Relaxed surfaces of ZnBe3Te4 (R3m)

Miller indices refer to the conventional cell with roughly a = 4.1 Å, c = 40.1 Å. A slab's termination, or an adsorbate's site, needn't be the most stable one. Unless it was free, the lattice is the bulk crystal's, which may come from another functional.

A (11-20) slab (15 Be, 20 Te and 5 Zn atoms), relaxed in r2SCAN:
40
Lattice="7.0694 0 0 2.3565 13.3694 0 0 0 22.4231" pbc="T T F"
Te 7.012 12.288 6.7
Te 7.083 2.667 7.052
Te 2.374 5.858 7.101
Te 4.72 9.082 7.073
Zn 6.781 0.137 7.448
Be 6.822 10.086 7.612
Be 2.123 3.574 7.701
Be 4.468 6.816 7.714
Zn 6.035 13.224 8.966
Be 3.608 9.844 9.134
Te 3.611 12.284 9.089
Te 3.65 2.509 9.19
Be 5.994 3.335 9.152
Te 5.986 5.791 9.227
Be 1.257 6.61 9.162
Te 8.315 9.076 9.196
Te 7.154 2.547 11.212
Be 2.445 3.313 11.212
Te 2.427 5.802 11.212
Be 4.777 6.619 11.212
Te 4.76 9.083 11.212
Be 7.126 9.875 11.212
Te 7.117 12.32 11.212
Zn 2.476 13.277 11.212
Te 3.65 2.509 13.233
Te 5.986 5.791 13.197
Te 8.315 9.076 13.227
Be 5.994 3.335 13.271
Be 1.257 6.61 13.261
Be 3.608 9.844 13.289
Te 3.611 12.284 13.334
Zn 6.035 13.224 13.457
Be 2.123 3.574 14.722
Be 4.468 6.816 14.709
Be 6.822 10.086 14.811
Zn 6.781 0.137 14.976
Te 2.374 5.858 15.322
Te 4.72 9.082 15.35
Te 7.083 2.667 15.371
Te 7.012 12.288 15.723

A (1 0 -1 16) slab (15 Be, 20 Te and 5 Zn atoms), relaxed in r2SCAN with the first 8 atoms held:
40
Lattice="4.0815 0 0 0 23.1112 0 0 0 22.6986" pbc="T T F"
Te 0 7.281 11.22
Zn 2.041 2.879 11.316
Be 2.041 8.696 11.26
Te 0 12.998 11.305
Be 2.041 14.418 11.34
Te 0 18.718 11.387
Be 2.041 20.135 11.425
Te 0 1.319 11.479
Te 0 18.22 7.041
Te 0 1.527 7.077
Te 0 7.259 7.16
Te 0 12.988 7.209
Be 2.041 2.599 7.731
Zn 2.041 19.564 7.689
Be 2.041 8.363 7.768
Be 2.041 14.073 7.839
Te 2.041 4.465 9.207
Be 0 5.866 9.184
Be 0 11.608 9.244
Zn 0 23.104 9.211
Te 2.041 10.197 9.278
Be 0 17.266 9.308
Te 2.041 15.869 9.404
Te 2.041 21.484 9.365
Te 2.041 10.192 13.206
Be 0 11.586 13.311
Te 2.041 15.854 13.35
Be 0 17.264 13.402
Te 2.041 21.603 13.41
Te 2.041 4.311 13.535
Be 0 23.011 13.503
Zn 0 5.946 13.575
Be 2.041 13.988 14.825
Be 2.041 2.399 14.94
Be 2.041 19.724 14.876
Zn 2.041 8.439 15.072
Te 0 12.874 15.405
Te 0 1.276 15.529
Te 0 18.613 15.46
Te 0 7.192 15.898

A (11-23) slab (18 Be, 24 Te and 6 Zn atoms), relaxed in r2SCAN with the first 18 atoms held:
48
Lattice="7.0694 0 0 -1.1782 13.5242 0 0 0 25.9683" pbc="T T F"
Zn 5.891 12.901 10.769
Te 0 1.972 11.165
Be 2.356 2.748 11.283
Te 2.356 5.172 11.653
Be 4.713 5.956 11.773
Te 4.713 8.377 12.143
Be 0 9.157 12.262
Te 0 11.569 12.63
Zn 2.356 12.593 12.786
Te 3.535 1.664 13.182
Be 5.891 2.44 13.301
Te 5.891 4.864 13.671
Be 1.178 5.648 13.79
Te 1.178 8.069 14.16
Be 3.535 8.849 14.279
Te 3.535 11.261 14.647
Zn 5.891 12.285 14.804
Te 0 1.356 15.2
Te -0.053 2.571 7.124
Te 2.293 5.877 7.619
Be 1.9 3.531 7.841
Te 4.638 9.024 8.099
Te -0.283 12.249 8.296
Be 4.381 6.684 8.382
Be -0.35 9.942 8.803
Zn 1.878 13.28 9.064
Te 3.538 2.29 9.17
Be 5.959 3.009 9.153
Te 5.905 5.436 9.716
Be 1.165 6.27 9.732
Te 1.176 8.695 10.18
Be 3.525 9.484 10.218
Te 3.493 11.909 10.558
Be 2.399 2.063 15.331
Te 2.393 4.519 15.645
Be 4.733 5.331 15.808
Te 4.705 7.796 16.181
Be 0.038 8.518 16.281
Te 0.165 10.972 16.666
Be 5.568 2.147 16.857
Zn 2.612 12.07 16.972
Be 0.852 5.284 17.265
Te 3.501 1.098 17.351
Te 5.825 4.308 17.774
Be 3.142 8.488 17.872
Te 1.061 7.435 18.247
Zn 5.476 10.838 18.351
Te 3.224 10.519 19.19

A (1 0 -1 10) slab (12 Be, 16 Te and 4 Zn atoms), relaxed in r2SCAN with the first 14 atoms held:
32
Lattice="4.0815 0 0 0 17.8203 0 0 0 23.9699" pbc="T T F"
Te 0 17.72 9.923
Zn 2.041 1.456 10.122
Be 0 10.343 10.142
Te 0 5.762 11.038
Te 2.041 14.518 11.174
Be 2.041 7.13 11.403
Be 0 15.889 11.536
Te 0 11.307 12.434
Te 2.041 2.236 12.575
Zn 0 3.793 12.774
Be 2.041 12.681 12.793
Te 2.041 8.099 13.69
Te 0 16.855 13.826
Be 0 9.467 14.055
Te 2.041 15.031 6.914
Te 0 6.602 7.148
Zn 0 16.152 7.867
Be 2.041 7.509 7.971
Te 2.041 3.353 8.371
Te 0 12.054 8.497
Be 0 4.647 8.69
Be 2.041 13.357 8.72
Te 2.041 8.991 9.875
Be 2.041 0.409 14.214
Be 0 14.796 14.906
Zn 2.041 5.968 15.017
Te 2.041 13.605 15.22
Te 0 4.597 15.571
Be 2.041 11.393 16.13
Be 0 2.341 16.288
Te 0 10.217 16.446
Te 2.041 1.15 16.578
